Relaxed surfaces of BaCaTl6 (P4/mmm)

Miller indices refer to the conventional cell with roughly a = 4.9 Å, c = 9.8 Å. A slab's termination, or an adsorbate's site, needn't be the most stable one. Unless it was free, the lattice is the bulk crystal's, which may come from another functional.

A (001) slab (2 Ba, 2 Ca and 12 Tl atoms), relaxed in r2SCAN with the first 8 atoms held:
16
Lattice="4.9853 0 0 0 4.9853 0 0 0 32.8214" pbc="T T F"
Tl 2.493 0 12.535
Tl 0 2.493 12.535
Ba 0 0 15.119
Tl 2.493 2.493 15.119
Tl 2.493 0 17.702
Tl 0 2.493 17.702
Ca 0 0 20.02
Tl 2.493 2.493 20.02
Tl 2.493 0 7.909
Tl 0 2.493 7.909
Tl 2.493 2.493 10.217
Ca 0 0 10.262
Tl 2.493 0 22.4
Tl 0 2.493 22.4
Tl 2.493 2.493 24.545
Ba 0 0 25.08

A (112) slab (4 Ba, 4 Ca and 24 Tl atoms), relaxed in r2SCAN with the first 16 atoms held:
32
Lattice="7.0503 0 0 0 12.0746 0 0 0 24.5407" pbc="T T F"
Tl 1.763 2.773 10.762
Tl 5.288 2.773 10.762
Tl 0 5.9 10.839
Ba 3.525 5.9 10.839
Ca 0 11.937 10.839
Tl 3.525 11.937 10.839
Tl 1.763 9.026 10.917
Tl 5.288 9.026 10.917
Tl 1.763 0.715 13.624
Tl 5.288 0.715 13.624
Ba 0 3.841 13.701
Tl 3.525 3.841 13.701
Tl 0 9.879 13.701
Ca 3.525 9.879 13.701
Tl 1.763 6.968 13.779
Tl 5.288 6.968 13.779
Ba 0 7.907 7.76
Tl 0 1.81 7.939
Tl 1.639 4.644 8.013
Tl 5.412 4.644 8.013
Ca 3.525 1.834 8.088
Tl 3.525 8.318 8.149
Tl 1.803 11.052 8.096
Tl 5.247 11.052 8.096
Tl 0 1.422 16.391
Tl 1.722 10.763 16.444
Tl 5.328 10.763 16.444
Tl 1.886 5.097 16.528
Tl 5.164 5.097 16.528
Ca 0 7.907 16.452
Tl 3.525 7.931 16.602
Ba 3.525 1.834 16.781

A (100) slab (3 Ba, 3 Ca and 18 Tl atoms), relaxed in r2SCAN with the first 8 atoms held:
24
Lattice="4.9853 0 0 0 9.8025 0 0 0 28.2633" pbc="T T F"
Ba 0 0 12.885
Tl 2.493 2.584 12.885
Ca 0 4.901 12.885
Tl 2.493 7.219 12.885
Tl 2.493 0 15.378
Tl 0 2.584 15.378
Tl 2.493 4.901 15.378
Tl 0 7.219 15.378
Ba 0 0 7.651
Tl 2.493 2.601 8.147
Ca 0 4.901 8.102
Tl 2.493 7.201 8.147
Tl 2.493 0 10.27
Tl 0 2.484 10.367
Tl 0 7.318 10.367
Tl 2.493 4.901 10.473
Tl 2.493 2.501 17.732
Ca 0 4.901 17.712
Tl 2.493 7.302 17.732
Ba 0 0 18.023
Tl 2.493 4.901 20.085
Tl 0 2.773 20.349
Tl 0 7.029 20.349
Tl 2.493 0 20.599

A (111) slab (4 Ba, 4 Ca and 24 Tl atoms), relaxed in r2SCAN with the first 10 atoms held:
32
Lattice="7.0503 0 0 3.5252 10.417 0 0 0 29.0687" pbc="T T F"
Tl 5.288 9.866 12.966
Tl 8.813 9.866 12.966
Tl 3.525 6.838 13.75
Ba 7.05 6.838 13.75
Tl 1.763 3.811 14.534
Tl 5.288 3.811 14.534
Ca 3.525 1.033 15.409
Tl 7.05 1.033 15.409
Tl 5.288 8.673 16.283
Tl 8.813 8.673 16.283
Tl 7.053 2.779 8.207
Ca 3.527 3.367 9.027
Tl 7.037 5.771 9.086
Tl 1.81 0.669 9.758
Tl 5.239 0.67 9.754
Ba 3.526 7.931 10.169
Tl 7.05 8.572 10.454
Tl 1.921 4.934 11.438
Tl 5.117 4.936 11.445
Ca 7.048 2.273 12.129
Tl 3.518 2.12 12.164
Ba 3.527 5.627 17.161
Tl 7.054 5.765 17.15
Tl 1.58 2.717 17.695
Tl 5.474 2.719 17.691
Ca 3.518 10.28 18.649
Tl 7.045 10.284 18.828
Tl 5.449 7.624 19.51
Tl 8.638 7.625 19.507
Tl 3.532 2.723 20.156
Ba 7.046 4.452 20.522
Tl 3.516 5.803 21.185

A (113) slab (10 Ba, 10 Ca and 60 Tl atoms), relaxed in r2SCAN with the first 28 atoms held:
80
Lattice="7.0503 0 0 0 28.8394 0 0 0 27.7819" pbc="T T F"
Tl 1.763 3.615 11.996
Tl 5.288 3.615 11.996
Tl 1.763 18.034 11.996
Tl 5.288 18.034 11.996
Ba 0 6.664 12.693
Tl 3.525 6.664 12.693
Tl 0 21.083 12.693
Ba 3.525 21.083 12.693
Tl 1.763 9.713 13.389
Tl 5.288 9.713 13.389
Tl 1.763 24.132 13.389
Tl 5.288 24.132 13.389
Tl 0 12.581 13.891
Ca 3.525 12.581 13.891
Ca 0 27.001 13.891
Tl 3.525 27.001 13.891
Tl 1.763 1.029 14.393
Tl 5.288 1.029 14.393
Tl 1.763 15.449 14.393
Tl 5.288 15.449 14.393
Tl 0 4.078 15.089
Ba 3.525 4.078 15.089
Ba 0 18.498 15.089
Tl 3.525 18.498 15.089
Tl 1.763 7.127 15.786
Tl 5.288 7.127 15.786
Tl 1.763 21.547 15.786
Tl 5.288 21.547 15.786
Ba 3.525 26.208 7.842
Tl 0 26.635 8.06
Tl 1.743 0.391 8.593
Tl 5.307 0.391 8.593
Tl 1.801 14.63 8.737
Tl 5.249 14.63 8.737
Tl 3.525 3.16 9.081
Tl 0 17.481 9.118
Ca 0 3.179 9.206
Ca 3.525 17.516 9.195
Tl 1.63 20.271 9.62
Tl 5.42 20.271 9.62
Tl 1.89 5.959 9.684
Tl 5.16 5.959 9.684
Ba 0 23.554 10.03
Ba 3.525 9.203 10.075
Tl 0 9.712 10.614
Tl 3.525 23.975 10.637
Tl 1.835 12.31 10.884
Tl 5.215 12.31 10.884
Tl 1.682 26.681 10.937
Tl 5.369 26.681 10.937
Tl 0 0.688 11.484
Ca 3.525 0.65 11.596
Ca 0 15.108 11.635
Tl 3.525 15.18 11.635
Tl 3.525 9.981 16.147
Ca 0 10.054 16.147
Ca 3.525 24.512 16.186
Tl 0 24.474 16.298
Tl 1.682 27.32 16.844
Tl 5.369 27.32 16.844
Tl 1.835 12.852 16.898
Tl 5.215 12.852 16.898
Tl 3.525 1.187 17.145
Tl 0 15.45 17.168
Ba 3.525 15.958 17.707
Ba 0 1.608 17.752
Tl 1.89 19.203 18.098
Tl 5.16 19.203 18.098
Tl 1.63 4.891 18.162
Tl 5.42 4.891 18.162
Ca 3.525 7.646 18.587
Ca 0 21.982 18.576
Tl 0 7.681 18.663
Tl 3.525 22.001 18.701
Tl 1.801 10.532 19.045
Tl 5.249 10.532 19.045
Tl 1.743 24.77 19.189
Tl 5.307 24.77 19.189
Tl 0 27.366 19.722
Ba 3.525 27.794 19.94

A (100) slab (6 Ba, 6 Ca and 36 Tl atoms), relaxed in r2SCAN:
48
Lattice="4.9853 0 0 0 19.6049 0 0 0 30.756" pbc="T T F"
Tl 0 3.348 7.274
Tl 2.493 1.532 7.727
Tl 0 6.867 7.966
Tl 2.493 4.852 8.453
Ba 0 19.411 9.931
Ba 0 9.875 10.036
Ca 0 14.619 10.483
Tl 2.493 7.279 10.596
Tl 2.493 12.437 10.557
Tl 2.493 16.817 10.617
Ca 0 4.661 10.651
Tl 2.493 2.386 10.766
Tl 2.493 19.293 12.747
Tl 0 7.237 12.793
Tl 2.493 10.052 12.763
Tl 0 12.307 12.849
Tl 0 16.983 12.819
Tl 0 2.236 12.863
Tl 2.493 4.912 12.908
Tl 2.493 14.553 13.013
Tl 2.493 2.472 15.166
Ca 0 4.798 15.288
Ba 0 9.672 15.325
Tl 2.493 16.928 15.327
Tl 2.493 7.126 15.429
Ba 0 19.475 15.431
Ca 0 14.601 15.468
Tl 2.493 12.274 15.59
Tl 2.493 4.75 17.743
Tl 2.493 14.715 17.848
Tl 0 2.504 17.907
Tl 0 7.181 17.937
Tl 0 12.038 17.893
Tl 2.493 0.25 17.993
Tl 2.493 9.49 18.009
Tl 0 17.04 17.962
Tl 2.493 12.188 19.99
Tl 2.493 7.014 20.139
Ca 0 14.464 20.105
Tl 2.493 2.635 20.199
Tl 2.493 17.081 20.16
Ca 0 4.817 20.273
Ba 0 0.073 20.72
Ba 0 9.609 20.825
Tl 2.493 14.654 22.303
Tl 0 16.67 22.79
Tl 2.493 11.335 23.029
Tl 0 13.151 23.482
